Relaxed surfaces of Cd2ZnTe3 (Cc)

Miller indices refer to the conventional cell with roughly a = 7.9 Å, b = 13.7 Å, c = 7.9 Å, beta = 109.3°. A slab's termination, or an adsorbate's site, needn't be the most stable one. Unless it was free, the lattice is the bulk crystal's, which may come from another functional.

A (010) slab (8 Cd, 12 Te and 4 Zn atoms), relaxed in r2SCAN+rVV10:
24
Lattice="7.7706 0 0 -2.5565 7.3592 0 0 0 25.8979" pbc="T T F"
Te 6.396 0.854 6.99
Te 1.378 4.704 7.054
Zn 1.643 7.151 7.841
Cd -0.977 3.463 7.859
Cd 7.656 0.076 9.367
Te 2.574 0.942 9.484
Cd 2.499 3.777 9.452
Te 5.17 4.643 9.777
Te 6.435 1.091 11.745
Cd 3.812 0.046 11.877
Zn 6.412 3.731 11.943
Te 1.169 4.571 11.86
Cd 7.697 0.046 14.021
Zn 2.526 3.731 13.955
Te 5.054 4.571 14.038
Te 2.549 1.091 14.153
Te 1.285 4.643 16.121
Te 6.459 0.942 16.414
Cd 6.384 3.777 16.446
Cd 3.771 0.076 16.531
Cd 2.908 3.463 18.039
Zn -2.242 7.151 18.057
Te 5.264 4.704 18.844
Te 2.51 0.854 18.908

A (33-1) slab (20 Cd, 30 Te and 10 Zn atoms), relaxed in r2SCAN+rVV10 with the first 12 atoms held:
60
Lattice="7.8114 0 0 -0.0703 22.0213 0 0 0 23.6015" pbc="T T F"
Te 7.564 0.92 11.692
Te 2.366 4.59 11.704
Cd 4.877 0.067 11.752
Cd 7.495 3.733 11.789
Cd 2.303 7.404 11.804
Cd 4.94 11.078 11.808
Zn 7.52 14.754 11.814
Te 2.148 15.77 11.762
Zn 2.216 18.424 11.765
Te 4.711 19.278 11.773
Te 4.983 8.268 11.91
Te 7.57 12.1 11.878
Te 7.411 11.769 7.032
Te 2.372 15.54 6.969
Te 5.015 19.224 6.988
Te 4.85 8.33 7.092
Te 7.78 0.792 7.168
Te 2.535 4.686 7.205
Cd -0.003 14.393 7.798
Cd 2.606 18.158 7.822
Cd 0.151 3.455 7.871
Zn 2.693 7.171 7.894
Zn 5.18 10.775 7.854
Cd 5.213 21.838 7.856
Zn 3.535 3.763 9.446
Cd 6.096 7.401 9.428
Cd 0.888 11.092 9.439
Cd 3.512 14.802 9.428
Cd 6.143 18.458 9.441
Zn 1.002 0.099 9.472
Te 3.476 1.097 9.526
Te 6.054 4.587 9.527
Te 0.982 8.269 9.474
Te 3.587 11.964 9.492
Te 6.209 15.631 9.687
Te 0.985 19.452 9.66
Te 6.196 15.635 13.938
Te 1 19.313 13.932
Te 0.838 8.446 13.987
Te 3.416 11.981 14.015
Cd 0.987 0.106 14.128
Te 3.68 0.981 14.125
Te 6.247 4.774 14.094
Zn 0.902 11.116 14.107
Cd 3.481 14.818 14.12
Cd 6.119 18.464 14.121
Cd 3.579 3.804 14.172
Zn 6.19 7.444 14.157
Zn 0.016 3.501 15.691
Cd 2.577 7.145 15.708
Cd 5.249 10.774 15.7
Zn 5.291 21.885 15.723
Cd 0.122 14.489 15.764
Cd 2.74 18.233 15.795
Te 7.534 1.047 16.45
Te 5.065 8.115 16.423
Te 7.703 11.815 16.42
Te 2.226 4.526 16.524
Te 2.491 15.614 16.63
Te 5.107 19.451 16.55

A (101) slab (20 Cd, 30 Te and 10 Zn atoms), relaxed in r2SCAN+rVV10 with the first 12 atoms held:
60
Lattice="12.6809 0 0 0 13.5416 0 0 0 23.6189" pbc="T T F"
Te 7.871 7.783 11.7
Te 1.53 12.53 11.7
Zn 3.143 1.079 11.801
Cd 9.496 1.144 11.804
Te 1.643 3.249 11.818
Te 7.984 3.522 11.818
Cd 3.156 5.627 11.804
Zn 9.484 5.692 11.801
Cd 9.478 10.099 11.812
Cd 3.138 10.213 11.812
Te 1.512 7.912 11.919
Te 7.853 12.401 11.919
Te 7.852 3.207 7.052
Te 1.511 3.564 7.052
Te 1.48 7.762 7.053
Te 7.82 12.55 7.053
Te 7.647 7.905 7.175
Te 1.306 12.408 7.175
Zn 9.085 1.096 7.876
Cd 2.655 1.182 7.853
Cd 8.996 5.588 7.853
Zn 2.745 5.675 7.876
Cd 2.697 10.111 7.851
Cd 9.037 10.201 7.851
Cd 0.057 3.374 9.449
Cd 6.397 3.397 9.449
Te 11.107 1.042 9.487
Te 4.766 5.729 9.487
Cd 0.066 7.897 9.47
Zn 6.367 7.863 9.46
Zn 0.026 12.45 9.46
Cd 6.407 12.416 9.47
Te 4.858 10.046 9.576
Te 11.198 10.267 9.576
Te 4.718 1.132 9.689
Te 11.059 5.639 9.689
Te 4.744 1.024 13.909
Te 11.084 5.747 13.909
Zn 0.007 7.854 14.125
Te 11.188 10.043 14.059
Te 4.847 10.27 14.059
Zn 6.348 12.458 14.125
Te 11.058 1.146 14.152
Cd 6.381 3.326 14.176
Cd 0.04 3.445 14.176
Te 4.718 5.625 14.152
Cd 6.407 7.906 14.162
Cd 0.066 12.407 14.162
Zn 9.006 1.133 15.71
Zn 2.666 5.638 15.71
Cd 2.71 1.155 15.789
Cd 9.051 5.616 15.789
Cd 2.678 10.122 15.774
Cd 9.018 10.191 15.774
Te 1.355 7.76 16.368
Te 7.695 12.553 16.368
Te 7.838 3.253 16.577
Te 1.498 3.517 16.577
Te 7.74 7.899 16.635
Te 1.399 12.414 16.635

A (22-1) slab (16 Cd, 24 Te and 8 Zn atoms), relaxed in r2SCAN+rVV10 with the first 19 atoms held:
48
Lattice="7.8114 0 0 -1.3418 14.8648 0 0 0 27.3195" pbc="T T F"
Te -0.242 13.763 11.195
Cd 4.94 12.742 11.281
Cd 2.303 9.109 11.833
Te 4.983 9.98 11.806
Te 2.366 6.313 12.16
Cd -0.316 5.479 12.374
Te 7.564 2.683 12.704
Cd 4.877 1.849 12.892
Te 3.44 13.94 13.339
Zn 0.944 13.094 13.46
Te 0.877 10.47 13.859
Zn 6.249 9.474 14.065
Te 6.298 6.861 14.53
Cd 3.669 5.839 14.615
Te 3.712 3.077 15.141
Cd 1.032 2.207 15.168
Te -0.247 14.276 15.495
Cd 4.882 13.441 15.708
Te 4.95 10.646 16.038
Te 4.736 9.513 7.022
Te 2.487 5.706 7.728
Zn 2.791 8.276 7.957
Te -0.055 1.916 8.289
Cd 0.104 4.657 8.608
Te 3.91 13.168 8.678
Cd 5.29 1.007 9.161
Cd 5.977 8.869 9.324
Te 0.956 9.561 9.392
Cd 1.504 12.268 9.565
Zn 3.555 5.182 10.031
Te 6.039 6.077 10.067
Zn 1.018 1.522 10.621
Te 3.47 2.558 10.584
Cd 2.197 9.938 16.299
Te 2.134 7.084 16.647
Zn -0.387 6.242 16.853
Te 7.385 3.549 17.181
Zn 4.879 2.651 17.441
Te 3.42 14.825 17.72
Cd 6.658 9.732 18.014
Cd 0.726 13.518 18.021
Cd 3.972 6.173 18.469
Te 1.226 10.921 18.751
Cd 1.418 2.643 19.018
Te 6.441 7.208 19.09
Zn 5.373 14.863 19.198
Te 3.874 3.652 19.646
Te 1.074 0.146 20.295
